Relaxed structures: P-43m Cu3TaS4(110) on Fm-3m BaF2(110)

2 cells of Cu3TaS4(110) on 3 of BaF2(110), with [1-10] along [1-1-2]; the film is strained by −2.2% and −2.2% in the plane and +1.8% along its normal. The learned potential PET-MAD placed the film on the substrate, for up to three pairs of terminations. DFT then relaxed up to 6 Å on each side of the interface, with the rest of the substrate held and the rest of the film rigid, and the same atoms of each slab alone.

The interface (27 Ba, 30 Cu, 54 F, 40 S and 10 Ta atoms), relaxed in r2SCAN+rVV10:
161
Lattice="4.3524 6.1552 0 -8.7048 6.1552 0 0 0 53.76" pbc="T T F"
F -6.527 4.73 7.428
F -2.175 4.73 7.428
F 2.177 4.73 7.428
F -6.528 7.579 7.438
F -2.176 7.579 7.438
F 2.176 7.579 7.438
Ba -0.001 0 7.516
Ba -4.354 6.155 7.516
Ba -0.001 6.155 7.516
Ba -2.179 3.079 9.493
Ba 2.174 3.079 9.493
Ba -2.179 9.234 9.493
F 0 1.529 9.573
F -4.354 4.629 9.572
F -0.001 4.629 9.572
F -4.352 7.684 9.573
F 0 7.684 9.573
F -4.354 10.784 9.572
F -2.177 1.545 11.735
F -2.175 4.61 11.735
F 2.177 4.61 11.735
F -6.53 7.7 11.735
F -2.177 7.7 11.735
F -2.176 10.765 11.735
Ba -0.002 0 11.767
Ba -4.354 6.156 11.767
Ba -0.002 6.156 11.767
F 0 1.539 13.933
Ba -2.176 3.078 13.933
Ba 2.176 3.078 13.933
F -4.352 4.616 13.933
F 0 4.616 13.933
F -4.352 7.694 13.933
F 0 7.694 13.933
Ba -2.176 9.233 13.933
F -4.352 10.772 13.933
Ba 0 0 16.109
F -2.176 1.539 16.109
F -6.529 4.616 16.109
F -2.176 4.616 16.109
F 2.176 4.616 16.109
Ba -4.352 6.155 16.109
Ba 0 6.155 16.109
F -6.529 7.694 16.109
F -2.176 7.694 16.109
F 0 1.539 18.286
Ba -2.176 3.078 18.286
Ba 2.176 3.078 18.286
F -4.352 4.616 18.286
F 0 4.616 18.286
F -4.352 7.694 18.286
F 0 7.694 18.286
Ba -2.176 9.233 18.286
F -4.352 10.772 18.286
Ba 0.01 6.133 20.365
F 2.191 7.672 20.441
F -2.205 4.598 20.481
F 2.219 4.586 20.482
Ba -4.352 6.155 20.493
F -6.54 7.675 20.483
F -2.174 7.694 20.48
F -2.177 10.766 20.477
Ba -4.356 12.291 20.506
F 0.013 4.442 22.391
F 0.02 7.766 22.449
Ba -2.19 3.063 22.641
F -4.396 4.663 22.727
F -4.272 7.663 22.692
Ba -6.496 9.12 22.711
Ba -2.163 9.261 22.692
F -0.136 1.433 22.795
F -4.282 10.764 22.754
Ba -0.028 6.09 24.331
F -2.146 4.726 24.542
F 2.145 4.788 24.528
F -6.538 7.282 24.53
F -2.089 7.693 24.741
Ba -4.23 6.193 24.917
Ba -4.35 12.194 24.929
F -6.363 4.5 25.235
F 2.146 7.565 25.306
S -4.671 9.072 26.778
Cu -2.445 9.57 26.776
Cu 1.687 6.88 27.06
S -0.489 6.222 27.208
S 2.873 6.004 28.74
Ta -3.674 8.26 28.709
Cu -5.839 9.813 28.664
S 0.687 2.898 28.754
Ta 0.68 5.183 28.846
S -1.505 9.102 28.788
S -3.639 5.977 28.861
Cu -1.495 6.793 29.175
S -4.756 9.048 30.599
Cu -0.302 3.545 30.743
Cu -2.583 9.785 30.744
S -2.523 2.846 30.813
S -6.891 5.946 30.829
S -0.286 5.872 30.845
Cu -4.701 6.737 30.764
Cu 1.867 6.683 30.755
Ta -1.451 2.089 32.713
S 0.716 2.874 32.714
Cu -3.628 3.624 32.719
Ta -5.804 5.167 32.713
S 2.885 5.937 32.716
S -3.637 5.952 32.714
Cu -7.98 6.701 32.719
S -1.468 9.014 32.716
S -2.513 2.848 34.618
S -6.866 5.926 34.618
Cu -0.328 3.604 34.676
S -0.341 5.924 34.734
Cu -4.681 6.681 34.676
Cu 1.845 6.685 34.674
S -4.694 9.001 34.734
Cu -2.508 9.763 34.674
S 0.709 2.859 36.639
Ta 0.725 5.167 36.636
S -3.644 5.937 36.639
S 2.892 5.952 36.636
Cu -1.452 6.701 36.641
Ta -3.628 8.245 36.636
S -1.461 9.03 36.636
Cu -5.804 9.779 36.641
S -0.337 5.926 38.54
S -4.69 9.003 38.54
Cu -0.332 3.607 38.597
Cu -4.684 6.685 38.597
Cu 1.848 6.681 38.598
Cu -2.505 9.759 38.598
S -2.517 2.846 38.657
S -6.87 5.924 38.657
Ta -1.451 2.089 40.558
S 0.716 2.874 40.559
Cu -3.628 3.624 40.564
Ta -5.804 5.167 40.558
S 2.885 5.937 40.561
S -3.637 5.952 40.559
Cu -7.98 6.701 40.564
S -1.468 9.014 40.561
S -2.526 2.847 42.449
S -6.879 5.924 42.449
Cu 1.762 6.67 42.469
Cu -2.591 9.748 42.469
Cu -0.289 3.549 42.553
S -0.37 5.869 42.624
Cu -4.642 6.627 42.553
S -4.722 8.947 42.624
S 2.926 6.002 44.34
S -1.426 9.08 44.34
S 0.767 2.889 44.495
Ta 0.718 5.165 44.54
S -3.585 5.966 44.495
Cu -1.411 6.768 44.472
Ta -3.634 8.243 44.54
Cu -5.763 9.846 44.472
Cu 1.773 7.049 45.91
Cu -2.58 10.127 45.91
S -0.222 6.252 46.386
S -4.574 9.33 46.386

The strained slab of P-43m Cu3TaS4(110) alone (30 Cu, 40 S and 10 Ta atoms), relaxed in r2SCAN+rVV10:
80
Lattice="4.3524 6.1552 0 -8.7048 6.1552 0 0 0 33.6" pbc="T T F"
S -0.185 6.146 7.047
S -4.55 9.206 7.045
Cu 1.835 6.915 7.481
Cu -2.535 9.991 7.471
S 0.772 2.8 8.923
Ta 0.741 5.083 8.907
S -3.57 5.878 8.93
Ta -3.613 8.159 8.908
Cu -1.389 6.684 8.962
Cu -5.751 9.749 8.96
S 2.951 5.907 9.097
S -1.408 8.996 9.091
S -0.351 5.792 10.828
S -4.707 8.867 10.828
Cu -0.277 3.476 10.875
Cu -4.627 6.552 10.877
S -2.506 2.752 10.985
S -6.858 5.83 10.985
Cu 1.789 6.574 10.969
Cu -2.568 9.655 10.969
Ta -1.424 1.998 12.877
S 0.743 2.783 12.878
Cu -3.601 3.532 12.883
Ta -5.777 5.075 12.877
S 2.912 5.845 12.881
S -3.61 5.86 12.878
Cu -7.953 6.61 12.883
S -1.44 8.923 12.881
S -2.486 2.756 14.782
Cu -0.301 3.512 14.84
S -6.839 5.834 14.782
Cu -4.654 6.59 14.84
Cu 1.872 6.593 14.839
Cu -2.481 9.671 14.839
S -0.314 5.832 14.899
S -4.666 8.91 14.899
S 0.736 2.768 16.803
Ta 0.752 5.075 16.8
S -3.617 5.845 16.803
S 2.919 5.86 16.8
Cu -1.425 6.61 16.806
Ta -3.6 8.153 16.8
S -1.433 8.938 16.8
Cu -5.777 9.687 16.806
S -0.31 5.834 18.704
S -4.662 8.912 18.704
S -2.49 2.754 18.821
Cu -0.304 3.516 18.761
S -6.843 5.832 18.821
Cu -4.657 6.593 18.761
Cu 1.875 6.59 18.763
Cu -2.477 9.668 18.763
Ta -1.424 1.998 20.722
S 0.743 2.783 20.723
Cu -3.601 3.532 20.728
Ta -5.777 5.075 20.722
S 2.912 5.845 20.726
S -3.61 5.86 20.723
Cu -7.953 6.61 20.728
S -1.44 8.923 20.726
S -2.499 2.755 22.614
S -6.852 5.833 22.614
Cu 1.789 6.579 22.633
Cu -2.564 9.657 22.633
Cu -0.262 3.458 22.718
Cu -4.615 6.535 22.718
S -0.343 5.778 22.789
S -4.695 8.855 22.789
S 2.953 5.911 24.505
S -1.399 8.988 24.505
Cu -1.384 6.677 24.637
Cu -5.736 9.754 24.637
S 0.794 2.797 24.659
Ta 0.745 5.074 24.705
S -3.558 5.875 24.659
Ta -3.607 8.151 24.705
Cu 1.8 6.957 26.075
Cu -2.553 10.035 26.075
S -0.195 6.161 26.55
S -4.547 9.238 26.55
